Relaxed structures from a DFT study of pyridine adsorbed on dried amorphous SiO2, with strained, exposed Si and 1.4 free OH per nm²

They can include metastable forms and reference structures, such as a clean host or a free molecule. Learned potentials proposed many of the starting structures, and made any amorphous part.

A slab (C5H13NO58Si29), relaxed in r2SCAN+rVV10 with the first 34 atoms held:
106
Lattice="12.0481 0 0 -0.1842 12.0409 0 0 0 31" pbc="T T F"
H 6.495 8.504 5
H 1.397 2.37 5.221
H 5.891 4.253 5.189
H 11.44 11.547 5.236
O 0.269 11.591 5.618
O 0.771 2.226 5.933
O 8.161 3.645 6.092
H 10.633 4.226 6.212
Si 6.606 3.958 6.436
Si 6.571 8.685 6.449
Si 0.771 0.764 6.654
O 7.192 10.182 6.744
H 2.94 4.14 6.884
Si 9.444 3.98 7.027
O 5.941 2.668 7.147
O 7.549 7.546 7.092
O 5.076 8.57 7.086
O 2.237 0.405 7.21
O 6.488 5.182 7.481
O 9.145 0.083 7.704
O 11.695 0.874 7.784
O 9.067 5.368 7.81
O 3.884 10.753 7.875
O 9.703 2.679 7.951
Si 7.654 6.183 7.968
Si 7.948 10.878 8
Si 3.326 0.06 8.346
Si 10.2 1.178 8.301
Si 4.285 9.267 8.312
O 8.806 9.659 8.647
O 2.967 8.441 8.835
O 6.863 11.426 9.101
O 5.329 9.28 9.562
O 2.308 11.819 9.685
Si 3.005 4.275 8.365
O 3.071 5.871 8.539
Si 5.363 2.489 8.63
O 4.485 1.139 8.656
O 4.371 3.692 9.019
O 1.78 3.606 9.216
O 6.691 2.578 9.539
O 7.37 6.422 9.542
Si 2.867 7.038 9.605
O 10.402 1.048 9.882
Si 9.166 9.511 10.242
O 1.415 6.798 10.293
O 10.653 10.046 10.54
O 9.189 3.191 10.721
O 4.104 7.119 10.665
Si 7.114 11.606 10.693
Si 7.708 2.528 10.773
Si 1.369 3.279 10.764
O 9.022 7.989 10.77
O 11.817 3.097 10.85
O 8.072 0.957 10.998
Si 10.48 2.204 11.017
Si 7.735 7.03 10.992
Si 5.046 8.425 10.952
O 8.066 10.369 11.076
Si 2.035 0.267 11.166
O 2.1 1.905 11.259
O 6.453 7.886 11.534
O 0.331 11.848 11.458
O 1.765 4.596 11.682
O 5.843 11.776 11.689
Si 1.196 6.133 11.757
Si 11.338 10.671 11.88
O 6.938 3.131 12.035
O 4.291 9.353 12.028
O 8.057 5.903 12.104
O 11.723 6.09 12.336
O 2.83 11.617 12.268
O 10.439 1.469 12.435
O 0.242 9.479 12.476
O 1.939 7.228 12.734
O 10.146 11.139 12.875
Si 3.608 10.417 13.039
Si 6.29 0.025 13.313
Si 9.407 0.493 13.363
Si 1.187 8.543 13.39
O 7.708 11.69 13.528
Si 7.325 2.755 13.569
Si 8.211 5.729 13.719
O 6.145 1.588 13.861
O 8.673 1.966 13.874
Si 11.369 6.313 13.926
O 2.449 9.526 13.871
O 4.848 11.131 13.9
O 9.778 6.046 14.114
H 6.553 7.154 14.124
O 7.598 4.266 14.195
O 0.054 7.761 14.354
O 7.393 6.891 14.505
O 0 5.163 14.87
H 10.751 2.357 15.011
N 10.234 0.363 15.053
H 0.925 5.303 15.084
H 9.605 10.397 15.185
C 10.842 1.44 15.576
C 10.101 11.219 15.684
C 11.543 1.355 16.764
C 10.766 11.077 16.885
H -0.013 2.237 17.149
C 11.597 0.138 17.43
H 10.785 10.11 17.369
H 0.092 0.047 18.362

A slab (C5H13NO58Si29), relaxed in r2SCAN+rVV10 with the first 34 atoms held:
106
Lattice="12.0481 0 0 -0.1842 12.0409 0 0 0 31" pbc="T T F"
H 6.495 8.504 5
H 1.397 2.37 5.221
H 5.891 4.253 5.189
H 11.44 11.547 5.236
O 0.269 11.591 5.618
O 0.771 2.226 5.933
O 8.161 3.645 6.092
H 10.633 4.226 6.212
Si 6.606 3.958 6.436
Si 6.571 8.685 6.449
Si 0.771 0.764 6.654
O 7.192 10.182 6.744
H 2.94 4.14 6.884
Si 9.444 3.98 7.027
O 5.941 2.668 7.147
O 7.549 7.546 7.092
O 5.076 8.57 7.086
O 2.237 0.405 7.21
O 6.488 5.182 7.481
O 9.145 0.083 7.704
O 11.695 0.874 7.784
O 9.067 5.368 7.81
O 3.884 10.753 7.875
O 9.703 2.679 7.951
Si 7.654 6.183 7.968
Si 7.948 10.878 8
Si 3.326 0.06 8.346
Si 10.2 1.178 8.301
Si 4.285 9.267 8.312
O 8.806 9.659 8.647
O 2.967 8.441 8.835
O 6.863 11.426 9.101
O 5.329 9.28 9.562
O 2.308 11.819 9.685
Si 3.006 4.276 8.365
O 3.072 5.871 8.539
Si 5.363 2.489 8.63
O 4.485 1.139 8.656
O 4.371 3.692 9.019
O 1.781 3.607 9.216
O 6.692 2.578 9.538
O 7.367 6.424 9.541
Si 2.868 7.038 9.606
O 10.401 1.048 9.882
Si 9.166 9.513 10.242
O 1.415 6.797 10.293
O 10.652 10.05 10.543
O 9.189 3.192 10.722
O 4.104 7.119 10.665
Si 7.113 11.607 10.693
Si 7.707 2.53 10.773
O 11.816 3.097 10.848
Si 1.369 3.279 10.764
O 9.023 7.991 10.768
O 8.071 0.958 10.999
Si 10.48 2.205 11.017
Si 7.736 7.031 10.989
Si 5.046 8.425 10.953
O 8.066 10.37 11.076
Si 2.035 0.266 11.167
O 2.099 1.905 11.258
O 6.455 7.888 11.536
O 0.331 11.847 11.46
O 1.764 4.595 11.682
O 5.843 11.776 11.69
Si 1.194 6.132 11.757
Si 11.337 10.672 11.884
O 6.934 3.135 12.033
O 4.293 9.353 12.031
O 8.058 5.905 12.1
O 11.722 6.089 12.336
O 2.831 11.617 12.268
O 10.442 1.468 12.433
O 0.24 9.478 12.479
O 1.938 7.229 12.734
O 10.147 11.139 12.883
Si 3.608 10.417 13.04
Si 6.291 0.027 13.314
Si 9.408 0.495 13.363
Si 1.186 8.542 13.391
O 7.708 11.691 13.53
Si 7.323 2.759 13.566
Si 8.205 5.731 13.716
O 6.144 1.59 13.86
O 8.671 1.969 13.864
Si 11.365 6.312 13.926
O 2.448 9.526 13.871
O 4.848 11.132 13.9
H 6.628 7.27 14.012
O 9.773 6.045 14.113
O 7.6 4.267 14.195
O 0.053 7.759 14.354
O 7.368 6.888 14.49
O -0.007 5.16 14.87
H 10.735 2.382 14.994
N 10.234 0.384 15.055
H 0.92 5.295 15.081
H 9.62 10.416 15.208
C 10.825 1.473 15.573
C 10.102 11.249 15.703
C 11.507 1.411 16.773
C 10.749 11.13 16.916
H 11.984 2.303 17.153
H 10.768 10.171 17.415
C 11.559 0.205 17.457
H 0.038 0.134 18.4

A slab (C5H13NO58Si29), relaxed in r2SCAN+rVV10 with the first 34 atoms held:
106
Lattice="12.0481 0 0 -0.1842 12.0409 0 0 0 31" pbc="T T F"
H 6.495 8.504 5
H 1.397 2.37 5.221
H 5.891 4.253 5.189
H 11.44 11.547 5.236
O 0.269 11.591 5.618
O 0.771 2.226 5.933
O 8.161 3.645 6.092
H 10.633 4.226 6.212
Si 6.606 3.958 6.436
Si 6.571 8.685 6.449
Si 0.771 0.764 6.654
O 7.192 10.182 6.744
H 2.94 4.14 6.884
Si 9.444 3.98 7.027
O 5.941 2.668 7.147
O 7.549 7.546 7.092
O 5.076 8.57 7.086
O 2.237 0.405 7.21
O 6.488 5.182 7.481
O 9.145 0.083 7.704
O 11.695 0.874 7.784
O 9.067 5.368 7.81
O 3.884 10.753 7.875
O 9.703 2.679 7.951
Si 7.654 6.183 7.968
Si 7.948 10.878 8
Si 3.326 0.06 8.346
Si 10.2 1.178 8.301
Si 4.285 9.267 8.312
O 8.806 9.659 8.647
O 2.967 8.441 8.835
O 6.863 11.426 9.101
O 5.329 9.28 9.562
O 2.308 11.819 9.685
Si 3.005 4.277 8.364
O 3.073 5.872 8.539
Si 5.363 2.49 8.63
O 4.486 1.139 8.656
O 4.369 3.692 9.019
O 1.779 3.608 9.216
O 6.69 2.582 9.538
O 7.368 6.424 9.541
Si 2.868 7.038 9.606
O 10.402 1.049 9.882
Si 9.167 9.515 10.243
O 1.416 6.798 10.294
O 10.652 10.053 10.547
O 9.188 3.195 10.719
O 4.104 7.12 10.666
Si 7.115 11.609 10.693
Si 7.706 2.533 10.772
O 11.816 3.101 10.848
Si 1.369 3.281 10.763
O 9.023 7.992 10.768
O 8.07 0.961 10.995
Si 10.479 2.209 11.014
Si 7.737 7.032 10.989
Si 5.047 8.426 10.953
O 8.068 10.373 11.077
Si 2.036 0.267 11.167
O 2.099 1.906 11.257
O 6.455 7.888 11.535
O 0.333 11.849 11.462
O 1.764 4.596 11.682
O 5.847 11.776 11.693
Si 1.195 6.134 11.758
Si 11.338 10.675 11.888
O 6.934 3.138 12.032
O 4.294 9.355 12.031
O 8.06 5.906 12.101
O 11.723 6.091 12.338
O 2.833 11.619 12.268
O 10.44 1.472 12.429
O 0.24 9.479 12.481
O 1.939 7.23 12.734
O 10.151 11.143 12.89
Si 3.61 10.419 13.041
Si 6.295 0.029 13.317
Si 9.412 0.501 13.366
Si 1.188 8.543 13.392
O 7.714 11.696 13.536
Si 7.321 2.762 13.565
Si 8.207 5.734 13.717
O 6.144 1.592 13.86
O 8.671 1.974 13.862
Si 11.367 6.314 13.928
O 2.45 9.528 13.871
O 4.851 11.134 13.902
H 6.615 7.255 14.032
O 9.775 6.045 14.114
O 7.598 4.271 14.195
O 0.055 7.759 14.355
O 7.376 6.893 14.493
H 10.728 2.435 14.929
O -0.004 5.161 14.87
N 10.272 0.428 15.045
H 0.922 5.299 15.082
H 9.713 10.454 15.251
C 10.856 1.541 15.522
C 10.189 11.309 15.714
C 11.579 1.519 16.699
C 10.879 11.229 16.907
H 0 2.43 17.043
C 11.682 0.328 17.404
H 10.937 10.281 17.423
H 0.194 0.286 18.329

A slab (C5H13NO58Si29), relaxed in r2SCAN+rVV10 with the first 34 atoms held:
106
Lattice="12.0481 0 0 -0.1842 12.0409 0 0 0 31" pbc="T T F"
H 6.495 8.504 5
H 1.397 2.37 5.221
H 5.891 4.253 5.189
H 11.44 11.547 5.236
O 0.269 11.591 5.618
O 0.771 2.226 5.933
O 8.161 3.645 6.092
H 10.633 4.226 6.212
Si 6.606 3.958 6.436
Si 6.571 8.685 6.449
Si 0.771 0.764 6.654
O 7.192 10.182 6.744
H 2.94 4.14 6.884
Si 9.444 3.98 7.027
O 5.941 2.668 7.147
O 7.549 7.546 7.092
O 5.076 8.57 7.086
O 2.237 0.405 7.21
O 6.488 5.182 7.481
O 9.145 0.083 7.704
O 11.695 0.874 7.784
O 9.067 5.368 7.81
O 3.884 10.753 7.875
O 9.703 2.679 7.951
Si 7.654 6.183 7.968
Si 7.948 10.878 8
Si 3.326 0.06 8.346
Si 10.2 1.178 8.301
Si 4.285 9.267 8.312
O 8.806 9.659 8.647
O 2.967 8.441 8.835
O 6.863 11.426 9.101
O 5.329 9.28 9.562
O 2.308 11.819 9.685
Si 2.922 4.266 8.373
Si 5.331 2.518 8.623
O 3.01 5.86 8.558
O 4.496 1.136 8.659
O 4.287 3.674 9.014
O 1.684 3.581 9.219
O 6.648 2.738 9.533
O 7.385 6.435 9.54
Si 2.861 7.041 9.626
O 10.366 1.003 9.884
Si 9.184 9.563 10.258
O 1.447 6.776 10.369
O 10.695 10.014 10.587
Si 7.678 2.635 10.748
O 9.206 3.199 10.734
O 4.119 7.128 10.661
Si 7.099 11.665 10.685
Si 1.332 3.217 10.784
O 9.012 8.046 10.774
O 7.965 1.06 10.929
O 11.801 2.918 11.018
Si 7.738 7.074 10.979
Si 5.054 8.435 10.951
Si 10.399 2.11 11.057
O 8.142 10.501 11.098
Si 2.075 0.26 11.165
O 2.144 1.885 11.251
O 0.38 11.807 11.437
O 6.469 7.933 11.514
O 5.79 11.839 11.647
O 1.758 4.512 11.687
Si 1.248 6.057 11.815
Si 11.676 10.415 11.812
O 6.965 3.284 12.021
O 0.751 9.244 12.002
O 4.338 9.386 12.031
O 8.057 5.962 12.097
O 2.846 11.62 12.277
O 10.139 1.286 12.441
O 11.762 6.048 12.354
O 2.077 7.045 12.832
Si 3.629 10.424 13.04
O 10.864 10.607 13.197
Si 6.142 0.202 13.254
Si 1.355 8.449 13.292
O 7.561 11.949 13.51
Si 9.106 0.844 13.629
Si 7.163 2.995 13.596
Si 8.168 5.903 13.721
H 11.889 0.366 13.762
O 6.003 1.78 13.779
Si 11.362 6.423 13.907
O 2.532 9.481 13.869
O 4.809 11.24 13.894
O 8.524 2.282 14.116
O 9.752 6.16 14.071
O 7.385 4.508 14.201
O 0.056 7.892 14.162
C 11.189 11.592 14.268
H 6.465 7.118 14.488
O 7.424 7.125 14.474
N 10.105 0.024 14.765
O 0.046 5.441 14.974
H 11.623 4.645 15.226
H 1.037 10.923 15.155
C -0.028 10.982 15.33
C 9.35 11.437 15.858
H 8.304 11.662 16.028
C 11.456 10.478 16.442
C 10.056 10.639 16.684
H 0.021 9.976 17.181
H 9.575 10.193 17.542
